Relaxed crystal structures

Ni3ZnGa2 (P-3m1), relaxed in r2SCAN:
{"group": "P-3m1", "cell": {"a": 4.054, "c": 4.974}, "sites": [["Zn", "1a", 0, 0, 0], ["Ga", "2d", "1/3", "2/3", 0.3215], ["Ni", "1b", 0, 0, 0.5], ["Ni", "2d", "1/3", "2/3", 0.8207]]}

Co3GaGe2 (P6/mmm), relaxed in r2SCAN:
{"group": "P6/mmm", "cell": {"a": 4.969, "c": 3.853}, "sites": [["Ga", "1a", 0, 0, 0], ["Ge", "2d", "1/3", "2/3", 0.5], ["Co", "3f", 0.5, 0, 0]]}

CoNi2Ga3 (P-3m1), relaxed in r2SCAN:
{"group": "P-3m1", "cell": {"a": 4.079, "c": 4.986}, "sites": [["Ga", "1a", 0, 0, 0], ["Ga", "2d", "1/3", "2/3", 0.3316], ["Co", "1b", 0, 0, 0.5], ["Ni", "2d", "1/3", "2/3", 0.8295]]}

Ni3ZnGaAl (P3m1), relaxed in r2SCAN:
{"group": "P3m1", "cell": {"a": 4.047, "c": 4.966}, "sites": [["Zn", "1a", 0, 0, 0], ["Al", "1b", "1/3", "2/3", 0.3218], ["Ga", "1c", "2/3", "1/3", 0.6676], ["Ni", "1a", 0, 0, 0.497], ["Ni", "1b", "1/3", "2/3", 0.821], ["Ni", "1c", "2/3", "1/3", 0.169]]}

Pt3ZnGa2 (P4/mmm), relaxed in r2SCAN:
{"group": "P4/mmm", "cell": {"a": 2.846, "c": 10.794}, "sites": [["Zn", "1a", 0, 0, 0], ["Ga", "2g", 0, 0, 0.3308], ["Pt", "2h", 0.5, 0.5, 0.1696], ["Pt", "1d", 0.5, 0.5, 0.5]]}

Ni2IrGa3 (P-3m1), relaxed in r2SCAN:
{"group": "P-3m1", "cell": {"a": 4.143, "c": 5.128}, "sites": [["Ga", "1a", 0, 0, 0], ["Ga", "2d", "1/3", "2/3", 0.31], ["Ir", "1b", 0, 0, 0.5], ["Ni", "2d", "1/3", "2/3", 0.8164]]}

CoNi2Ga3 (P-3m1), no spin, relaxed in r2SCAN:
{"group": "P-3m1", "cell": {"a": 4.054, "c": 4.976}, "sites": [["Ga", "1a", 0, 0, 0], ["Ga", "2d", "1/3", "2/3", 0.3326], ["Co", "1b", 0, 0, 0.5], ["Ni", "2d", "1/3", "2/3", 0.8269]]}

Ni3CuGaGe (P-6m2), relaxed in r2SCAN:
{"group": "P-6m2", "cell": {"a": 4.024, "c": 5.024}, "sites": [["Ni", "2g", 0, 0, 0.2506], ["Ga", "1c", "1/3", "2/3", 0], ["Ni", "1e", "2/3", "1/3", 0], ["Cu", "1d", "1/3", "2/3", 0.5], ["Ge", "1f", "2/3", "1/3", 0.5]]}

Ni6Zn2Ga3Al (P3m1), relaxed in r2SCAN:
{"group": "P3m1", "cell": {"a": 4.05, "c": 9.941}, "sites": [["Zn", "1a", 0, 0, 0], ["Al", "1b", "1/3", "2/3", 0.1605], ["Ga", "1c", "2/3", "1/3", 0.3341], ["Zn", "1a", 0, 0, 0.4979], ["Ga", "1b", "1/3", "2/3", 0.6594], ["Ga", "1c", "2/3", "1/3", 0.8368], ["Ni", "1c", "2/3", "1/3", 0.0856], ["Ni", "1a", 0, 0, 0.248], ["Ni", "1b", "1/3", "2/3", 0.4094], ["Ni", "1c", "2/3", "1/3", 0.5862], ["Ni", "1a", 0, 0, 0.7483], ["Ni", "1b", "1/3", "2/3", 0.9099]]}

Ni3ZnGaAl (Amm2), relaxed in r2SCAN:
{"group": "Amm2", "cell": {"a": 2.874, "b": 4.043, "c": 12.128}, "sites": [["Zn", "2a", 0, 0, 0], ["Al", "2a", 0, 0, 0.3381], ["Ga", "2a", 0, 0, 0.6673], ["Ni", "2b", 0.5, 0, 0.172], ["Ni", "2b", 0.5, 0, 0.5028], ["Ni", "2b", 0.5, 0, 0.8314]]}

Ni3ZnGaAl (P4mm), relaxed in r2SCAN:
{"group": "P4mm", "cell": {"a": 2.864, "c": 8.591}, "sites": [["Zn", "1a", 0, 0, 0], ["Al", "1a", 0, 0, 0.331], ["Ga", "1a", 0, 0, 0.6668], ["Ni", "1b", 0.5, 0.5, 0.1702], ["Ni", "1b", 0.5, 0.5, 0.4986], ["Ni", "1b", 0.5, 0.5, 0.8285]]}
